Relaxed point defects in LiCrO2 (R-3m)

Each is one defect in a periodic cell, named by the atoms that it adds and removes. Nearby atoms may have rearranged, and its site needn't be the most stable one. Unless it was free, the lattice is the bulk crystal's, which may come from another functional.

One interstitial H atom (Cr8HLi8O16, net moment 1 μB), relaxed in r2SCAN+U with the lattice free:
33
Lattice="4.3786 0.9145 4.7916 -1.4906 -4.2057 4.7553 5.8033 -5.0446 -0.0465" pbc="T T T"
O 4.411 -4.146 1.287
O 2.887 -1.659 1.291
Cr 4.277 -5.926 2.273
Cr 2.919 -3.365 2.358
Cr 5.847 -3.298 2.377
Cr 1.45 -0.847 2.379
O 4.331 -7.647 3.377
O 2.829 -5.042 3.42
O 1.443 -2.54 3.433
O 4.372 -2.493 3.449
O 2.913 0.046 3.457
O 5.965 -4.963 3.622
H 6.328 -5.23 4.515
Li 5.711 -7.033 4.705
Li 2.925 -6.661 4.697
Li 1.444 -4.267 4.7
Li 4.263 -4.13 4.73
Li 7.52 -3.839 4.748
Li 2.859 -1.634 4.753
Li 5.796 -1.591 4.767
Li 4.393 0.85 4.767
O 7.029 -5.934 5.839
O 5.763 -8.424 6.034
O 4.286 -5.868 6.039
O 2.911 -3.33 6.028
O 5.856 -3.293 6.029
O 4.403 -0.784 6.061
Cr 7.252 -7.525 7.045
Cr 2.856 -5.006 7.127
Cr 5.788 -4.993 7.076
Cr 4.381 -2.474 7.117
O 5.831 -6.654 8.17
O 4.333 -4.163 8.191
